Relaxed surfaces of Zr4MgC3 (P63/mmc)

Miller indices refer to the conventional cell with roughly a = 3.3 Å, c = 26.4 Å. A slab's termination, or an adsorbate's site, needn't be the most stable one. Unless it was free, the lattice is the bulk crystal's, which may come from another functional.

A (0001) slab (6 C, 2 Mg and 8 Zr atoms), relaxed in r2SCAN with the first 9 atoms held:
16
Lattice="3.346 0 0 -1.673 2.8977 0 0 0 38.9706" pbc="T T F"
Zr 1.673 0.966 12.874
C 0 0 14.18
Zr 0 1.932 15.486
C 1.673 0.966 16.971
Zr 0 0 18.111
Mg 0 1.932 20.86
Zr 0 0 23.609
C 1.673 0.966 24.749
Zr 0 1.932 26.234
Mg 1.673 0.966 7.617
Zr 0 0 10.245
C 0 1.932 11.394
C 0 0 27.535
Zr 1.673 0.966 28.841
C 0 1.932 30.342
Zr 0 0 31.45

A (10-12) slab (24 C, 8 Mg and 32 Zr atoms), relaxed in r2SCAN:
64
Lattice="3.346 0 0 0 27.3411 0 0 0 30.8259" pbc="T T F"
Zr 0 22.011 7.857
C 1.673 23.035 8.728
Mg 0 19.031 9.203
Zr 1.673 16.209 9.342
C 0 14.951 9.912
Zr 0 24.163 10.124
Zr 1.673 21.459 10.479
Zr 1.673 13.357 10.718
C 0 11.867 11.207
C 1.673 25.34 11.164
C 0 22.467 11.648
Mg 1.673 18.467 11.838
Zr 1.673 10.425 11.915
Zr 0 15.72 12.087
Zr 0 26.384 12.379
C 0 8.767 12.455
C 1.673 14.335 12.772
Zr 1.673 23.657 12.852
Zr 1.673 7.453 13.063
Zr 0 20.938 13.31
Zr 0 12.754 13.418
C 1.673 0.348 13.521
Mg 0 4.55 13.628
C 1.673 11.221 14.005
C 0 24.835 13.999
C 1.673 21.883 14.477
Zr 0 1.348 14.563
Zr 0 9.741 14.645
Mg 0 17.931 14.582
Zr 1.673 15.065 14.92
C 1.673 8.084 15.22
Zr 1.673 25.959 15.164
C 0 13.729 15.606
Zr 0 23.195 15.662
Zr 0 6.748 15.906
Mg 1.673 3.882 16.244
Zr 1.673 12.072 16.181
Zr 1.673 20.465 16.263
C 0 27.271 16.349
C 0 10.592 16.821
C 1.673 24.319 16.827
Mg 1.673 17.263 17.198
C 0 21.465 17.305
Zr 1.673 9.059 17.408
Zr 1.673 0.875 17.516
Zr 0 14.36 17.763
Zr 0 25.497 17.974
C 0 7.478 18.053
C 1.673 13.046 18.371
Zr 1.673 22.77 18.447
Zr 1.673 6.093 18.739
Zr 0 11.388 18.91
Mg 0 3.346 18.988
C 1.673 26.687 19.178
C 1.673 9.946 19.619
C 0 23.814 19.662
Zr 0 8.456 20.108
Zr 0 0.354 20.347
Zr 1.673 24.991 20.702
C 1.673 6.862 20.913
Zr 0 5.604 21.484
Mg 1.673 2.782 21.623
C 0 26.119 22.098
Zr 1.673 27.143 22.969

A (10-10) slab (24 C, 8 Mg and 32 Zr atoms), relaxed in r2SCAN:
64
Lattice="3.346 0 0 0 26.7198 0 0 0 31.4205" pbc="T T F"
Mg 0 20.04 8.38
Zr 1.673 17.282 8.701
Zr 1.673 22.797 8.701
C 0 16.144 9.477
C 0 23.936 9.477
Zr 1.673 14.774 10.607
Zr 1.673 25.306 10.607
Mg 1.673 20.04 10.846
C 0 13.415 11.404
Zr 0 17.373 11.441
Zr 0 22.706 11.441
C 0 26.664 11.404
Zr 1.673 1.203 12.395
Zr 1.673 12.157 12.395
C 1.673 16.164 12.416
C 1.673 23.915 12.416
C 0 2.72 13.269
C 0 10.64 13.269
Zr 0 14.753 13.375
Zr 0 25.327 13.375
Mg 0 20.04 13.467
Zr 1.673 3.883 14.129
Zr 1.673 9.477 14.129
C 1.673 13.375 14.271
C 1.673 26.704 14.271
Zr 1.673 17.34 14.36
Zr 1.673 22.74 14.36
Zr 0 1.307 15.202
Mg 0 6.68 15.195
Zr 0 12.053 15.202
C 0 16.168 15.308
C 0 23.912 15.308
C 1.673 2.808 16.112
C 1.673 10.552 16.112
Zr 1.673 14.666 16.218
Mg 1.673 20.04 16.225
Zr 1.673 25.413 16.218
C 0 0.015 17.15
Zr 0 3.98 17.06
Zr 0 9.38 17.06
C 0 13.344 17.15
Zr 0 17.243 17.292
Zr 0 22.837 17.292
Zr 1.673 1.393 18.046
Mg 1.673 6.68 17.954
Zr 1.673 11.967 18.046
C 1.673 16.08 18.151
C 1.673 24 18.151
C 0 2.804 19.004
C 0 10.555 19.004
Zr 0 14.563 19.026
Zr 0 25.516 19.026
C 1.673 0.056 20.016
Zr 1.673 4.013 19.979
Zr 1.673 9.346 19.979
C 1.673 13.304 20.016
Mg 0 6.68 20.575
Zr 0 1.414 20.813
Zr 0 11.946 20.813
C 1.673 2.784 21.944
C 1.673 10.576 21.944
Zr 0 3.922 22.719
Zr 0 9.437 22.719
Mg 1.673 6.68 23.041

A (10-11) slab (24 C, 8 Mg and 32 Zr atoms), relaxed in r2SCAN with the first 42 atoms held:
64
Lattice="3.346 0 0 1.673 26.8765 0 0 0 31.5085" pbc="T T F"
Zr 1.673 0.57 11.906
Mg 1.673 19.402 12.005
C 3.346 12.657 12.245
Zr 1.673 24.745 12.584
Zr 3.346 16.565 12.669
C 3.346 1.942 13.026
Zr 1.673 11.254 13.065
Zr 3.346 22.031 13.262
C 1.673 15.328 13.506
C 3.346 25.939 13.685
C 3.346 9.674 13.865
Zr 1.673 2.971 14.109
Zr 3.346 13.747 14.306
C 1.673 23.06 14.345
Zr 1.673 8.437 14.702
Zr 3.346 0.257 14.787
Mg 3.346 19.09 14.886
C 1.673 12.345 15.126
Mg 3.346 5.6 15.366
Zr 1.673 16.253 15.55
Zr 3.346 24.432 15.465
C 1.673 1.629 15.907
Zr 3.346 10.942 15.945
Zr 1.673 21.719 16.143
C 3.346 15.016 16.387
C 1.673 25.627 16.566
C 1.673 9.361 16.746
Zr 3.346 2.658 16.99
Zr 1.673 13.435 17.187
C 3.346 22.748 17.226
Zr 3.346 8.124 17.583
Zr 3.346 26.821 17.667
Mg 1.673 18.777 17.767
C 3.346 12.032 18.007
Mg 1.673 5.287 18.247
Zr 1.673 24.12 18.346
Zr 3.346 15.94 18.431
C 3.346 1.317 18.788
Zr 1.673 10.63 18.826
C 1.673 14.703 19.268
C 3.346 25.314 19.447
C 3.346 9.049 19.626
Zr 3.346 22.684 7.768
C 1.673 23.789 8.545
Mg 3.346 19.739 9.351
Zr 3.346 25.017 9.841
Zr 1.673 16.807 9.912
Zr 1.673 22.329 10.407
C 3.346 15.59 10.58
C 1.673 26.303 10.793
C 3.346 23.443 11.488
Zr 1.673 14.091 11.572
Zr 1.673 2.398 19.887
Zr 3.346 13.12 19.994
Zr 1.673 26.586 20.41
Zr 1.673 7.771 20.478
Mg 3.346 5.012 20.843
C 1.673 11.744 20.878
Zr 3.346 10.304 21.551
C 1.673 0.945 21.695
C 1.673 8.819 22.547
Zr 3.346 2.005 22.585
Zr 3.346 7.598 23.199
Mg 1.673 4.76 23.311

A (10-13) slab (24 C, 8 Mg and 32 Zr atoms), relaxed in r2SCAN with the first 27 atoms held:
64
Lattice="3.346 0 0 1.673 28.0984 0 0 0 28.561" pbc="T T F"
C 1.673 13.267 11.876
Zr 3.346 11.556 12.335
Zr 3.346 0.152 12.688
C 1.673 10.015 12.849
Zr 3.346 25.456 12.794
Zr 1.673 22.673 12.905
Zr 3.346 19.878 13.011
Zr 3.346 8.474 13.364
C 1.673 6.763 13.823
Mg 3.346 16.666 13.998
Zr 1.673 13.753 14.066
C 3.346 23.616 14.227
C 1.673 26.569 14.172
C 1.673 20.663 14.282
Zr 3.346 5.38 14.389
Mg 1.673 2.467 14.457
C 3.346 12.37 14.632
Zr 1.673 10.659 15.091
Zr 3.346 27.354 15.443
Zr 1.673 24.559 15.55
C 3.346 9.118 15.605
Zr 3.346 21.776 15.66
Zr 1.673 18.981 15.767
Zr 1.673 7.577 16.119
C 3.346 5.866 16.579
Zr 3.346 12.856 16.821
Mg 1.673 15.769 16.753
Zr 3.346 21.55 7.756
Zr 1.673 15.455 8.666
C 1.673 22.468 8.732
Mg 3.346 18.375 8.804
C 3.346 14.134 9.083
Zr 1.673 12.459 9.738
C 3.346 10.911 10.091
Zr 1.673 20.724 10.279
Zr 3.346 23.478 10.259
Zr 1.673 9.396 10.681
C 3.346 7.705 11.096
Zr 3.346 14.697 11.327
Mg 1.673 17.506 11.355
C 1.673 24.42 11.442
Zr 1.673 6.345 11.6
C 3.346 21.587 11.555
C 3.346 27.5 11.773
Mg 3.346 3.444 11.909
C 3.346 25.674 16.903
C 3.346 19.829 16.987
C 1.673 22.691 16.964
Zr 1.673 4.442 17.129
Mg 3.346 1.608 17.157
C 1.673 11.475 17.337
Zr 3.346 9.769 17.762
Zr 1.673 26.45 18.217
Zr 1.673 20.916 18.308
Zr 3.346 23.705 18.256
C 1.673 8.243 18.358
Zr 3.346 6.69 18.716
C 1.673 5.012 19.373
Mg 1.673 0.68 19.747
C 3.346 21.813 19.733
C 1.673 24.692 19.654
Zr 3.346 3.683 19.768
Zr 1.673 22.803 20.837
Zr 3.346 25.562 20.821

A (1 0 -1 15) slab (42 C, 14 Mg and 56 Zr atoms), relaxed in r2SCAN with the first 55 atoms held:
112
Lattice="3.346 0 0 1.673 51.022 0 0 0 28.5262" pbc="T T F"
Zr 1.673 33.603 11.708
Mg 3.346 43.823 11.734
Zr 3.346 3.021 11.759
Zr 1.673 38.269 11.921
C 1.673 36.026 11.962
Zr 3.346 48.554 12.053
C 3.346 10.104 12.215
C 1.673 4.528 12.366
C 1.673 49.974 12.517
Zr 1.673 11.524 12.68
Zr 3.346 21.809 12.811
C 3.346 24.051 12.77
Zr 3.346 6.035 12.973
Mg 1.673 16.255 12.998
Zr 3.346 26.475 13.024
C 3.346 28.805 13.125
Zr 3.346 31.134 13.226
Zr 1.673 0.552 13.277
Mg 1.673 41.354 13.251
Zr 3.346 35.8 13.439
C 3.346 33.558 13.479
Zr 1.673 46.086 13.57
C 1.673 7.635 13.732
C 3.346 2.059 13.884
C 3.346 47.505 14.035
Zr 3.346 9.055 14.197
Zr 1.673 19.34 14.329
C 1.673 21.583 14.288
Zr 1.673 3.566 14.491
Mg 3.346 13.786 14.516
Zr 1.673 24.006 14.541
C 1.673 26.336 14.642
Zr 1.673 28.666 14.744
Mg 3.346 38.886 14.769
Zr 1.673 49.106 14.794
C 1.673 31.089 14.997
Zr 1.673 33.332 14.956
Zr 3.346 43.617 15.088
C 3.346 5.167 15.25
C 3.346 50.613 15.401
C 1.673 45.037 15.553
Zr 1.673 6.586 15.715
Zr 3.346 16.872 15.846
C 3.346 19.114 15.805
Zr 3.346 1.098 16.008
Mg 1.673 11.318 16.034
Zr 3.346 21.538 16.059
C 3.346 23.867 16.16
Zr 3.346 26.197 16.261
Mg 1.673 36.417 16.286
Zr 3.346 46.637 16.312
C 3.346 28.621 16.515
Zr 3.346 30.863 16.474
Zr 1.673 41.148 16.605
C 1.673 2.698 16.767
Zr 3.346 5.041 7.538
C 1.673 6.362 8.009
Zr 1.673 29.13 8.363
Zr 3.346 7.953 8.829
Mg 3.346 23.417 8.812
Zr 1.673 2.486 9.013
Mg 3.346 48.752 8.954
C 1.673 9.463 9.336
C 3.346 3.891 9.451
C 3.346 29.016 9.719
Zr 3.346 26.722 9.771
Zr 3.346 31.513 10.029
Zr 3.346 10.878 10.059
Mg 1.673 21.09 10.143
C 3.346 33.695 10.249
Zr 1.673 5.501 10.265
Mg 1.673 46.284 10.324
Zr 3.346 35.989 10.387
Zr 0 0.003 10.551
C 1.673 12.589 10.646
C 3.346 38.118 10.683
C 3.346 6.998 10.846
C 1.673 1.439 10.97
Zr 3.346 13.878 11.171
C 1.673 26.509 11.239
Zr 1.673 24.262 11.298
Zr 1.673 8.506 11.519
Zr 1.673 28.948 11.511
Mg 3.346 18.625 11.594
C 1.673 31.289 11.555
C 1.673 48.13 16.943
C 3.346 42.479 17.088
Zr 3.346 4.124 17.214
Mg 3.346 8.821 17.333
C 1.673 16.717 17.441
Mg 3.346 34.021 17.533
Zr 3.346 49.634 17.511
Zr 1.673 19.096 17.586
Zr 1.673 14.379 17.71
C 1.673 21.401 17.725
Zr 1.673 44.222 17.709
Zr 1.673 23.729 17.779
C 1.673 26.202 18.047
Zr 1.673 28.386 17.969
C 3.346 0.212 18.302
C 3.346 45.642 18.445
Zr 1.673 1.612 18.74
C 3.346 14.641 18.898
Zr 3.346 16.792 18.983
Zr 1.673 47.168 18.967
C 3.346 19.049 19.056
Zr 3.346 21.223 19.244
C 3.346 23.637 19.549
Zr 3.346 25.894 19.527
C 3.346 48.765 19.773
Zr 1.673 50.097 20.225
Zr 1.673 23.659 20.937

A (1 0 -1 10) slab (36 C, 12 Mg and 48 Zr atoms), relaxed in r2SCAN:
96
Lattice="3.346 0 0 0 39.4162 0 0 0 26.6726" pbc="T T F"
Zr 0 15.129 7.615
C 1.673 24.373 7.603
Zr 1.673 35.456 7.567
C 0 36.845 7.821
Zr 1.673 22.248 7.989
Mg 1.673 30.682 8.187
C 1.673 20.025 8.434
Zr 1.673 38.545 8.384
C 0 0.694 8.646
Zr 1.673 17.859 8.729
Zr 0 24.885 8.703
C 1.673 15.396 8.963
Zr 1.673 2.209 9.128
C 0 3.976 9.398
Zr 0 33.206 9.403
Mg 1.673 9.26 9.483
Zr 1.673 13.17 9.498
C 0 22.661 9.467
C 1.673 34.68 9.64
Zr 1.673 5.338 9.669
Zr 0 20.3 9.865
Mg 0 28.367 9.88
Zr 0 36.37 10.19
C 0 18.011 10.251
C 1.673 37.938 10.531
Zr 0 15.715 10.717
Zr 0 0.119 10.962
C 0 13.26 10.989
Zr 1.673 22.876 11.05
Mg 0 7.549 11.341
Zr 1.673 30.946 11.262
C 1.673 1.787 11.363
C 0 32.444 11.488
Zr 0 3.315 11.614
Zr 0 11.105 11.566
C 1.673 20.703 11.629
Mg 1.673 26.191 11.671
Zr 1.673 18.239 11.915
Zr 1.673 34.155 12.032
C 1.673 15.953 12.329
C 0 35.732 12.412
Zr 1.673 13.66 12.734
Zr 1.673 37.34 12.796
C 1.673 11.23 13.048
Mg 1.673 5.678 13.088
Zr 0 20.8 13.064
Zr 0 28.714 13.14
C 0 39.022 13.287
C 1.673 30.229 13.386
Zr 1.673 1.121 13.533
Zr 1.673 9.035 13.609
C 0 18.605 13.624
Mg 0 24.158 13.584
Zr 0 16.175 13.939
Zr 0 31.911 13.876
C 0 13.882 14.344
C 1.673 33.519 14.261
Zr 0 35.097 14.641
Zr 0 11.596 14.758
Mg 0 3.644 15.002
C 0 9.132 15.043
Zr 1.673 18.73 15.106
Zr 1.673 26.52 15.058
C 1.673 36.808 15.184
Mg 1.673 22.286 15.331
C 0 28.048 15.309
Zr 0 38.305 15.41
Zr 0 6.959 15.622
C 1.673 16.576 15.683
Zr 1.673 29.716 15.71
Zr 1.673 14.12 15.955
C 0 31.313 16.142
C 1.673 11.825 16.421
Zr 1.673 32.881 16.482
Mg 1.673 1.468 16.793
Zr 1.673 9.535 16.808
Zr 0 24.497 17.003
C 0 34.572 17.032
C 1.673 7.174 17.205
Zr 0 16.665 17.175
Mg 0 20.575 17.189
C 1.673 25.859 17.275
Zr 1.673 36.045 17.27
Zr 0 27.626 17.544
C 0 14.439 17.71
Zr 0 11.976 17.944
Zr 1.673 4.95 17.97
C 1.673 29.141 18.026
C 0 9.81 18.238
Zr 0 30.706 18.288
Mg 0 38.57 18.486
Zr 0 7.588 18.683
C 1.673 32.407 18.851
C 0 5.462 19.069
Zr 1.673 14.706 19.058
Zr 0 33.795 19.105

A (10-18) slab (30 C, 10 Mg and 40 Zr atoms), relaxed in r2SCAN:
80
Lattice="3.346 0 0 0 35.3744 0 0 0 25.9335" pbc="T T F"
C 0 0.254 7.364
Zr 0 33.552 7.954
Zr 1.673 9.289 8.183
C 0 10.696 8.291
Zr 1.673 0.866 8.417
Zr 1.673 26.282 8.383
Mg 1.673 22.798 8.559
C 0 31.371 8.641
Zr 1.673 12.451 8.672
C 0 14.031 8.765
Zr 1.673 15.59 9.089
C 0 17.376 9.162
Zr 0 29.251 9.16
Mg 1.673 4.513 9.276
Zr 1.673 18.759 9.287
C 1.673 34.112 9.381
C 0 26.812 9.665
Zr 1.673 31.812 10.02
Zr 0 7.236 10.254
C 1.673 8.732 10.323
Zr 0 24.694 10.534
Mg 0 21.219 10.61
Zr 0 10.477 10.69
C 1.673 29.571 10.65
C 1.673 12.074 10.87
Zr 0 34.507 10.928
Zr 0 13.719 11.129
Mg 0 2.472 11.19
C 1.673 15.407 11.35
Zr 0 16.959 11.44
Zr 1.673 27.361 11.393
C 0 32.409 11.736
C 1.673 24.991 12.015
Zr 0 29.994 12.302
Zr 1.673 5.197 12.356
C 0 6.725 12.415
Mg 1.673 19.518 12.589
Zr 1.673 8.471 12.757
Zr 1.673 22.889 12.785
C 0 10.091 12.967
C 0 27.778 12.967
Zr 1.673 32.668 13.148
Zr 1.673 11.712 13.176
Mg 1.673 0.665 13.344
C 0 13.457 13.518
Zr 1.673 14.986 13.577
Zr 0 25.563 13.632
C 1.673 30.566 13.918
C 0 23.148 14.197
Zr 0 3.224 14.494
Zr 1.673 28.196 14.541
C 1.673 4.775 14.584
Mg 0 17.711 14.743
Zr 0 6.464 14.804
Zr 0 21.05 15.006
C 1.673 8.108 15.064
Zr 0 9.706 15.244
C 1.673 25.986 15.283
Mg 0 34.338 15.324
Zr 0 30.863 15.4
C 1.673 11.45 15.611
Zr 0 12.946 15.679
Zr 1.673 23.745 15.914
C 0 28.745 16.269
Zr 1.673 1.424 16.646
C 1.673 21.445 16.553
Mg 1.673 15.67 16.658
C 0 2.806 16.772
Zr 1.673 4.592 16.845
Zr 0 26.306 16.774
C 0 6.152 17.169
Zr 1.673 7.731 17.262
C 0 24.186 17.293
Mg 1.673 32.759 17.374
Zr 1.673 19.316 17.516
C 0 9.487 17.642
Zr 1.673 29.275 17.55
Zr 1.673 10.893 17.751
Zr 0 22.005 17.98
C 0 19.928 18.57

A (10-16) slab (30 C, 10 Mg and 40 Zr atoms), relaxed in r2SCAN with the first 51 atoms held:
80
Lattice="3.346 0 0 0 31.8784 0 0 0 32.1215" pbc="T T F"
C 1.673 20.816 12.073
Zr 0 15.94 12.358
C 0 23.682 12.785
Zr 1.673 18.667 12.979
Zr 0 21.383 13.595
C 1.673 16.369 13.789
Mg 1.673 27.468 14.097
Zr 0 8.171 14.216
Zr 1.673 24.11 14.216
Zr 0 4.917 14.404
C 1.673 6.689 14.405
C 1.673 3.296 14.501
C 0 19.235 14.501
Zr 0 1.674 14.599
C 1.673 31.781 14.598
Zr 1.673 14.36 14.786
Zr 0 30.299 14.786
Mg 1.673 11.002 14.906
C 1.673 22.101 15.214
Zr 0 17.087 15.408
Zr 1.673 19.803 16.023
C 0 14.788 16.218
Mg 0 25.888 16.525
Zr 1.673 6.591 16.645
Zr 0 22.53 16.645
Zr 1.673 3.337 16.833
C 0 5.109 16.833
C 0 1.715 16.93
C 1.673 17.655 16.93
Zr 1.673 0.094 17.028
C 0 30.201 17.027
Zr 0 12.78 17.215
Zr 1.673 28.719 17.215
Mg 0 9.422 17.335
C 0 20.521 17.643
Zr 1.673 15.506 17.837
Zr 0 18.223 18.452
C 1.673 13.208 18.646
Mg 1.673 24.307 18.954
Zr 0 5.01 19.074
Zr 1.673 20.949 19.074
Zr 0 1.757 19.262
C 1.673 3.528 19.262
C 1.673 0.135 19.359
C 0 16.074 19.359
C 1.673 28.62 19.456
Zr 0 30.392 19.456
Zr 0 27.138 19.644
Mg 1.673 7.841 19.764
C 1.673 18.941 20.072
Zr 0 13.926 20.266
Zr 0 19.098 7.756
C 1.673 19.67 8.972
Zr 1.673 17.546 9.905
Zr 0 20.177 10.681
C 0 17.959 11.396
Zr 1.673 16.677 20.858
Mg 0 22.788 21.354
Zr 1.673 3.417 21.513
Zr 0 19.354 21.53
Zr 1.673 0.17 21.685
C 0 1.944 21.708
C 1.673 14.468 21.826
Zr 1.673 28.792 21.839
C 0 30.445 21.797
C 0 27.084 21.896
Zr 1.673 25.54 22.035
Mg 0 6.259 22.063
C 0 17.291 22.465
Zr 0 15.174 23.152
Mg 1.673 21.195 23.618
Zr 1.673 17.824 23.821
Zr 0 1.777 23.952
Zr 0 30.461 24.031
C 1.673 0.336 24.075
Zr 0 27.274 24.152
C 1.673 28.859 24.207
Mg 1.673 4.702 24.327
Zr 0 24.103 24.396
C 1.673 25.481 24.355

A (10-19) slab (30 C, 10 Mg and 40 Zr atoms), relaxed in r2SCAN with the first 36 atoms held:
80
Lattice="3.346 0 0 1.673 37.3376 0 0 0 27.7491" pbc="T T F"
Zr 3.346 12.26 11.647
C 1.673 2.787 11.85
Zr 1.673 19.381 11.849
Zr 3.346 4.278 11.954
C 1.673 17.097 12.319
Zr 3.346 29.917 12.684
Zr 1.673 14.813 12.789
C 1.673 31.407 12.789
Zr 3.346 21.934 12.991
C 1.673 12.401 13.135
Zr 3.346 33.145 13.135
Mg 1.673 6.92 13.183
C 1.673 34.754 13.356
Mg 3.346 25.251 13.529
C 3.346 19.77 13.578
Zr 3.346 36.364 13.577
Zr 1.673 10.236 13.721
C 3.346 0.763 13.923
Zr 3.346 17.357 13.923
Zr 1.673 2.254 14.028
C 3.346 15.073 14.393
Zr 1.673 27.893 14.758
Zr 3.346 12.789 14.863
C 3.346 29.383 14.863
Zr 1.673 19.91 15.065
C 3.346 10.377 15.208
Zr 1.673 31.121 15.209
Mg 3.346 4.896 15.257
C 3.346 32.73 15.43
Mg 1.673 23.227 15.603
C 1.673 17.746 15.651
Zr 1.673 34.34 15.651
Zr 3.346 8.212 15.795
Zr 1.673 15.333 15.997
C 3.346 36.077 15.997
Zr 3.346 0.23 16.102
Zr 3.346 16.061 7.633
C 1.673 20.917 8.433
Zr 1.673 18.877 8.741
C 1.673 16.445 8.956
Zr 1.673 14.27 9.55
Zr 3.346 21.52 9.599
C 3.346 23.849 9.79
C 3.346 19.096 10.239
Zr 1.673 31.996 10.639
Zr 3.346 16.811 10.726
C 3.346 33.413 10.752
Zr 1.673 23.99 10.946
C 3.346 14.388 11.059
Zr 1.673 35.168 11.144
C 3.346 36.775 11.267
Mg 3.346 8.84 11.435
Zr 3.346 1.005 11.634
C 1.673 21.806 11.609
Mg 1.673 27.311 11.683
C 1.673 13.059 16.566
Zr 1.673 10.683 16.814
Zr 3.346 25.829 16.803
C 1.673 8.59 16.973
C 1.673 27.381 16.96
Zr 3.346 17.884 17.134
Mg 1.673 2.832 17.224
Zr 3.346 29.066 17.229
Mg 3.346 21.386 17.457
C 1.673 30.703 17.511
C 3.346 15.695 17.708
Zr 3.346 32.293 17.707
Zr 3.346 13.48 18.005
C 1.673 34.025 18.087
Zr 3.346 35.512 18.165
Zr 1.673 23.95 18.85
Mg 3.346 0.782 19.139
Zr 1.673 16.073 19.129
C 3.346 25.328 19.058
Zr 1.673 27.126 19.208
Mg 1.673 19.525 19.274
C 3.346 28.685 19.574
Zr 1.673 30.275 19.7
C 3.346 32.029 20.102
Zr 1.673 33.44 20.222

A (10-18) slab (30 C, 10 Mg and 40 Zr atoms), relaxed in r2SCAN with the first 32 atoms held:
80
Lattice="3.346 0 0 0 35.3744 0 0 0 27.0607" pbc="T T F"
Mg 0 10.073 11.535
Zr 1.673 20.536 11.662
Zr 0 13.416 11.878
Zr 0 31.103 11.878
C 1.673 32.596 11.895
Zr 0 34.351 12.138
C 1.673 0.596 12.265
C 1.673 18.284 12.265
Zr 0 2.216 12.391
C 1.673 3.971 12.635
Zr 0 5.464 12.652
Zr 0 23.152 12.652
Zr 1.673 16.031 12.868
Mg 0 26.494 12.994
C 1.673 13.643 13.354
C 0 21.025 13.364
Mg 1.673 8.174 13.724
Zr 0 18.637 13.85
Zr 1.673 11.517 14.066
Zr 1.673 29.204 14.066
C 0 30.698 14.084
Zr 1.673 32.452 14.327
C 0 16.385 14.454
C 0 34.072 14.454
Zr 1.673 0.317 14.58
C 0 2.072 14.824
Zr 1.673 3.566 14.841
Zr 1.673 21.253 14.841
Zr 0 14.132 15.057
Mg 1.673 24.595 15.183
C 0 11.744 15.543
C 1.673 19.126 15.553
Zr 0 16.993 7.632
C 1.673 21.867 8.163
Zr 1.673 19.85 8.584
C 1.673 17.413 8.925
Zr 0 22.539 9.293
C 0 24.874 9.346
Mg 1.673 11.815 9.695
Zr 1.673 15.257 9.683
Zr 1.673 33.05 9.715
C 0 34.468 9.745
Zr 1.673 0.867 10.032
C 0 2.472 10.059
C 0 20.149 10.069
Zr 1.673 4.05 10.336
C 0 5.858 10.377
Zr 1.673 7.246 10.511
Zr 1.673 25.083 10.491
Zr 0 17.9 10.692
Mg 1.673 28.444 11.031
C 0 15.522 11.164
C 1.673 22.94 11.278
Mg 0 6.224 15.8
Zr 1.673 16.792 16.03
Zr 0 27.266 16.23
C 1.673 28.824 16.295
Zr 0 9.533 16.413
Zr 0 30.522 16.465
C 1.673 32.173 16.651
C 1.673 14.517 16.754
Zr 0 33.773 16.753
C 1.673 0.152 17.03
Zr 0 1.64 17.022
Zr 0 19.382 17.032
Zr 1.673 12.144 17.112
Mg 0 22.872 17.136
C 1.673 10.077 17.505
C 0 17.222 17.721
Mg 1.673 4.28 17.867
Zr 0 15.04 18.142
Zr 1.673 25.51 18.382
C 0 26.898 18.511
Zr 1.673 28.702 18.554
C 0 30.28 18.829
Zr 1.673 31.875 18.861
Zr 1.673 17.697 19.123
Mg 1.673 21.146 19.075
C 0 33.651 19.159
Zr 1.673 35.067 19.196

A (10-17) slab (30 C, 10 Mg and 40 Zr atoms), relaxed in r2SCAN with the first 27 atoms held:
80
Lattice="3.346 0 0 1.673 33.5469 0 0 0 26.9248" pbc="T T F"
C 3.346 7.024 11.303
C 3.346 16.723 11.39
Zr 1.673 21.738 11.559
Mg 3.346 11.289 12.116
Zr 3.346 14.647 12.24
C 1.673 19.53 12.308
Zr 3.346 24.413 12.377
Mg 3.346 27.771 12.501
Zr 1.673 17.322 13.057
C 3.346 22.337 13.227
C 3.346 32.036 13.313
Zr 3.346 0.256 13.442
Zr 1.673 30.544 13.394
C 1.673 1.88 13.462
Zr 3.346 3.505 13.483
Zr 3.346 6.763 13.531
C 1.673 5.272 13.611
C 1.673 14.971 13.698
Zr 3.346 19.986 13.867
Mg 1.673 9.537 14.424
Zr 1.673 12.895 14.548
C 3.346 17.778 14.616
Zr 1.673 22.661 14.685
Mg 1.673 26.019 14.809
Zr 3.346 15.569 15.365
C 1.673 20.585 15.535
C 1.673 30.284 15.621
Zr 3.346 17.887 7.736
Mg 3.346 14.455 8.011
Zr 1.673 20.614 8.54
C 1.673 2.008 8.742
Zr 3.346 0.596 8.795
Zr 3.346 3.802 8.926
C 1.673 5.396 8.857
C 3.346 25.623 8.858
Zr 3.346 6.988 9.032
C 1.673 8.79 8.952
Zr 3.346 10.182 8.983
C 1.673 18.471 9.098
Zr 3.346 23.569 9.361
Zr 1.673 16.36 9.929
C 3.346 21.229 9.882
Zr 1.673 26.206 9.928
Mg 1.673 12.88 10.066
Mg 1.673 29.606 10.368
Zr 3.346 19.009 10.762
C 1.673 24.035 10.868
C 3.346 0.274 10.985
Zr 1.673 2.038 11.15
Zr 3.346 32.334 11.091
C 3.346 3.644 11.151
Zr 1.673 5.304 11.229
Zr 1.673 8.574 11.254
Zr 3.346 28.735 15.67
Zr 3.346 32.002 15.697
C 3.346 0.115 15.775
Zr 1.673 1.721 15.776
Zr 1.673 4.97 15.833
C 3.346 3.485 15.943
C 3.346 13.203 15.907
Zr 1.673 18.271 16.167
Mg 3.346 7.699 16.507
Zr 3.346 11.115 16.837
C 1.673 16.073 16.937
Mg 3.346 24.441 16.853
Zr 3.346 20.98 16.981
Zr 1.673 13.738 17.863
C 3.346 18.888 17.941
Zr 1.673 27.124 17.941
Zr 1.673 30.316 17.893
C 1.673 11.406 17.964
C 3.346 28.515 17.974
Zr 1.673 33.503 18
Zr 3.346 3.162 18.133
C 3.346 31.909 18.067
C 1.673 1.749 18.184
Zr 3.346 16.475 18.385
C 3.346 14.495 18.946
Mg 1.673 22.896 18.918
Zr 1.673 19.502 19.17
